Relaxed crystal structures

ScSi2 (I41/amd), relaxed in r2SCAN:
{"group": "I4_1/amd", "origin": 2, "cell": {"a": 3.712, "c": 15.019}, "sites": [["Sc", "4a", 0, 0.75, 0.125], ["Si", "8e", 0, 0.25, 0.296]]}

HoY3 (P63/mmc), relaxed in r2SCAN:
{"group": "P6_3/mmc", "cell": {"a": 7.25, "c": 5.844}, "sites": [["Ho", "2c", "1/3", "2/3", 0.25], ["Y", "6h", 0.8326, 0.6652, 0.25]]}
